Relaxed surfaces of K2TeS3 (P-3)

Miller indices refer to the conventional cell with roughly a = 7.7 Å, c = 8.0 Å. A slab's termination, or an adsorbate's site, needn't be the most stable one. Unless it was free, the lattice is the bulk crystal's, which may come from another functional.

A (01-11) slab (24 K, 36 S and 12 Te atoms), relaxed in r2SCAN+rVV10 with the first 26 atoms held:
72
Lattice="10.6538 0 0 5.2001 13.9486 0 0 0 30.326" pbc="T T F"
K 7.927 1.017 12.702
K 10.527 7.991 12.702
S 2.406 6.092 13.266
S 5.006 13.066 13.266
K 10.963 3.856 13.949
K 13.563 10.831 13.949
Te 4.63 6.217 14.037
Te 7.23 13.192 14.037
S 8.504 6.057 14.285
S 11.104 13.032 14.285
S 2.112 1.452 14.857
S 4.712 8.426 14.857
K 5.2 2.033 15.163
K 7.8 9.007 15.163
S 8.289 2.615 15.469
S 10.889 9.589 15.469
S 4.497 4.983 16.041
S 7.097 11.958 16.041
Te 8.37 4.823 16.289
Te 10.97 11.797 16.289
K 10.091 0.21 16.377
K 12.691 7.184 16.377
S 10.595 4.949 17.06
S 13.195 11.923 17.06
K 2.473 3.05 17.624
K 5.073 10.024 17.624
K 8.293 12.838 8.14
S 7.803 4.75 8.274
S 10.441 10.743 8.397
K 8.272 8.343 8.938
Te 9.953 4.315 9.055
Te 12.656 11.047 9.102
K 6.183 2.208 9.158
S 3.25 3.582 9.17
S 6.015 10.91 9.187
S 12.662 13.28 9.899
K 2.834 6.668 10.1
S 10.399 6.334 10.154
K 15.794 13.806 10.247
S 5.7 7.585 10.602
S 3.011 0.362 10.824
S 9.622 2.832 10.878
S 12.729 9.763 11.064
Te 3.132 2.672 11.312
Te 5.825 9.816 11.289
K 7.441 5.208 11.505
K 10.189 11.972 11.531
S 5.35 2.906 12.121
S 8.03 9.877 12.115
S 4.97 1.164 18.211
S 7.65 8.134 18.205
K 5.56 5.833 18.821
K 8.011 13.017 18.795
Te 7.175 1.225 19.037
Te 9.869 8.368 19.014
S 10.925 1.278 19.262
S 3.379 8.209 19.448
S 9.989 10.679 19.502
S 7.3 3.455 19.724
K 13.06 11.183 20.079
K 10.166 4.372 20.226
S 2.602 4.707 20.172
S 5.538 11.71 20.427
S 6.985 0.131 21.139
S 9.75 7.459 21.156
K 6.817 8.832 21.168
Te 5.545 13.942 21.224
Te 3.048 6.726 21.271
K 4.728 2.698 21.388
S 2.559 0.297 21.929
S 5.197 6.29 22.052
K 9.907 12.151 22.186

A (01-11) slab (12 K, 18 S and 6 Te atoms), relaxed in r2SCAN+rVV10 with the first 12 atoms held:
36
Lattice="7.4432 0 0 -3.7216 9.9826 0 0 0 29.7616" pbc="T T F"
K 3.722 7.072 12.702
S 0.895 0.126 13.266
K 0 8.926 13.949
Te 0 2.167 14.037
S -1.203 5.852 14.285
S 5.345 1.472 14.857
K 3.722 4.162 15.163
S 2.098 6.853 15.469
S 1.203 2.472 16.041
Te 0 6.158 16.289
K 3.722 9.382 16.377
S -0.895 8.199 17.06
K -0.059 3.048 7.819
S 0.704 5.926 8.066
Te -0.045 7.954 9.005
S 2.469 1.773 9.072
K 3.527 4.976 9.106
S -2.14 7.387 9.887
S 5.703 2.76 10.286
K 0.017 0.126 10.355
S 1.277 8.179 10.925
Te 3.615 2.017 11.144
K -0.114 5.206 11.54
S 2.764 4.011 12.008
K 3.746 1.267 17.736
S 4.688 4.34 18.073
Te 3.687 6.394 18.793
K -0.088 3.048 18.938
S 2.388 9.84 19.171
S 1.511 5.635 19.261
S 2.017 0.928 20.261
K -0.121 8.099 20.284
S 4.562 6.658 20.925
Te -0.1 0.317 21.151
K 3.559 3.62 21.226
S 6.496 2.349 21.868

A (11-22) slab (16 K, 24 S and 8 Te atoms), relaxed in r2SCAN+rVV10 with the first 24 atoms held:
48
Lattice="10.6538 0 0 0 12.892 0 0 0 29.2804" pbc="T T F"
S 9.95 2.391 12.584
Te 3.17 2.149 12.752
S 10.165 6.025 12.804
K 8.363 8.595 12.883
S 10.459 10.921 13.105
K 7.927 0 13.309
K 2.6 6.446 13.309
S 5.395 1.971 13.512
K 7.491 4.297 13.735
S 5.688 6.867 13.813
Te 2.03 10.743 13.865
S 5.904 10.501 14.034
S 1.896 8.837 15.247
Te 5.77 8.595 15.415
K 0.31 2.149 15.545
S 2.112 12.471 15.467
S 2.406 4.475 15.768
K 5.2 0 15.972
K 10.527 6.446 15.972
S 7.995 8.417 16.175
K 10.091 10.743 16.398
S 8.289 0.421 16.476
Te 4.63 4.297 16.528
S 8.504 4.055 16.696
S 5.043 11.466 8.133
Te 7.175 10.758 8.641
K 5.649 1.754 10.003
S 6.933 8.812 9.953
S 7.765 12.337 10.317
S 7.783 4.305 10.491
K 5.485 6.229 10.514
K 0.106 0.05 10.555
S 3.056 0.357 11.243
Te 10.006 4.292 11.206
K 4.824 10.762 11.174
S 3.3 3.98 11.262
S 4.5 2.466 18.019
S 4.744 6.089 18.037
Te 8.448 2.154 18.074
K 2.976 8.576 18.106
K 7.694 6.396 18.726
K 2.315 0.217 18.766
S 0.017 2.141 18.789
S 0.036 7.001 18.963
K 2.151 4.692 19.277
S 0.867 10.526 19.327
Te 0.626 8.58 20.64
S 2.757 7.872 21.147

A (2-1-12) slab (16 K, 24 S and 8 Te atoms), relaxed in r2SCAN+rVV10 with the first 24 atoms held:
48
Lattice="10.6538 0 0 0 12.892 0 0 0 27.9998" pbc="T T F"
S 3.5 2.391 12.011
Te 4.884 4.297 12.112
S 3.284 6.025 12.232
K 10.344 10.743 12.242
S 2.99 10.921 12.533
K 5.454 0 12.669
K 0.127 6.446 12.669
S 7.917 1.971 12.804
K 0.563 2.149 13.095
S 7.623 6.867 13.105
Te 6.024 8.595 13.225
S 7.408 10.501 13.326
S 0.899 8.837 14.674
Te 2.284 10.743 14.775
K 7.744 4.297 14.905
S 0.684 12.471 14.894
S 0.39 4.475 15.195
K 8.18 0 15.331
K 2.854 6.446 15.331
S 5.317 8.417 15.467
S 5.023 0.421 15.768
K 8.617 8.595 15.757
Te 3.424 2.149 15.888
S 4.808 4.055 15.989
S 2.373 7.039 7.691
Te 0.863 8.766 8.001
S 2.296 10.575 8.354
K 2.32 4.56 9.527
S 5.571 4.458 9.891
K 8.039 6.424 9.884
K 2.491 0.194 9.959
S 10.616 8.302 10.172
S 10.173 0.452 10.406
K 3.331 8.496 10.41
Te 8.649 2.203 10.576
S 10.031 4.111 10.695
S 8.931 2.335 17.305
Te 10.312 4.243 17.424
S 8.788 5.994 17.594
K 4.976 10.842 17.59
S 8.345 11.036 17.828
K 5.816 6.252 18.041
K 0.268 0.022 18.116
S 2.736 1.988 18.109
K 5.988 1.886 18.473
S 6.011 8.763 19.646
Te 7.444 10.572 19.999
S 5.935 12.299 20.308

A (01-12) slab (16 K, 24 S and 8 Te atoms), relaxed in r2SCAN+rVV10:
48
Lattice="7.4432 0 0 0 14.9769 0 0 0 28.1714" pbc="T T F"
S 1.803 2.069 7.509
S 5.37 2.514 8.182
K 0.073 4.557 8.518
S 4.317 10.363 8.666
Te 3.724 12.628 8.761
K 7.29 0.194 8.964
K 3.671 7.393 9.074
Te 3.31 2.389 9.247
K 7.319 9.987 9.692
S 1.62 12.583 9.793
S 2.769 4.616 9.894
S 5.104 13.426 10.485
S 6.372 6.902 10.639
S 2.139 8.266 11.676
S 0.773 1.047 12.003
K 3.691 10.929 11.955
Te 0.008 3.26 12.107
K 3.901 5.68 12.499
K 0.036 13.03 12.463
Te 0.03 7.748 12.553
K 3.757 0.3 12.819
S 6.535 9.898 12.787
S 5.409 2.989 13.242
S 1.324 4.229 13.798
S 2.398 12.417 14.374
S 5.756 13.657 14.93
K 7.407 1.369 15.352
S 4.63 6.748 15.384
Te 3.692 8.898 15.618
K 3.685 3.616 15.709
K 7.264 10.966 15.672
Te 3.714 13.386 16.064
S 2.948 0.623 16.169
K 0.031 5.717 16.216
S 1.583 8.38 16.495
S 4.792 9.744 17.533
S 6.061 3.22 17.686
S 0.953 12.031 18.278
S 2.101 4.063 18.378
K 3.846 6.659 18.48
Te 0.412 14.258 18.924
K 0.051 9.253 19.098
K 3.875 1.475 19.207
Te 7.441 4.018 19.41
S 6.848 6.283 19.506
K 3.648 12.089 19.653
S 5.794 14.133 19.989
S 1.919 14.577 20.663
